Relaxed structures from a DFT study of a 4-layer stack of H-MoTe2 in AbA CaC AbA BaB stacking; sites lettered from the bottom, anions in capitals

They can include metastable forms, forms that only their symmetry keeps from distorting, and reference structures, such as a clean host or a free molecule. Many lattices were held, and may come from another functional.

A free-standing sheet (4 Mo and 8 Te atoms), relaxed in r2SCAN+rVV10:
12
Lattice="3.0624 -1.7681 0 3.0624 1.7681 0 0 0 38" pbc="T T F"
Te 0 0 6.463
Mo 2.042 0 8.262
Te 0 0 10.06
Te 4.083 0 13.631
Mo 0 0 15.429
Te 4.083 0 17.228
Te 0 0 20.793
Mo 2.042 0 22.591
Te 0 0 24.391
Te 2.042 0 27.918
Mo 0 0 29.718
Te 2.042 0 31.515

A free-standing sheet (4 Mo and 8 Te atoms), relaxed in rev-vdW-DF2:
12
Lattice="3.0509 -1.7614 0 3.0509 1.7614 0 0 0 39" pbc="T T F"
Te 0 0 7.072
Mo 2.034 0 8.888
Te 0 0 10.705
Te 4.068 0 14.151
Mo 0 0 15.969
Te 4.068 0 17.787
Te 0 0 21.234
Mo 2.034 0 23.05
Te 0 0 24.871
Te 2.034 0 28.273
Mo 0 0 30.092
Te 2.034 0 31.907

A free-standing sheet (4 Mo and 8 Te atoms), relaxed in optB86b-vdW:
12
Lattice="3.047 -1.7592 0 3.047 1.7592 0 0 0 39" pbc="T T F"
Te 0 0 7.06
Mo 2.031 0 8.877
Te 0 0 10.695
Te 4.063 0 14.147
Mo 0 0 15.965
Te 4.063 0 17.784
Te 0 0 21.238
Mo 2.031 0 23.055
Te 0 0 24.876
Te 2.031 0 28.282
Mo 0 0 30.102
Te 2.031 0 31.918

A free-standing sheet (4 Mo and 8 Te atoms), relaxed in LDA:
12
Lattice="3.0005 -1.7324 0 3.0005 1.7324 0 0 0 39" pbc="T T F"
Te 0 0 7.293
Mo 2 0 9.095
Te 0 0 10.896
Te 4.001 0 14.234
Mo 0 0 16.038
Te 4.001 0 17.841
Te 0 0 21.186
Mo 2 0 22.987
Te 0 0 24.793
Te 2 0 28.076
Mo 0 0 29.881
Te 2 0 31.681
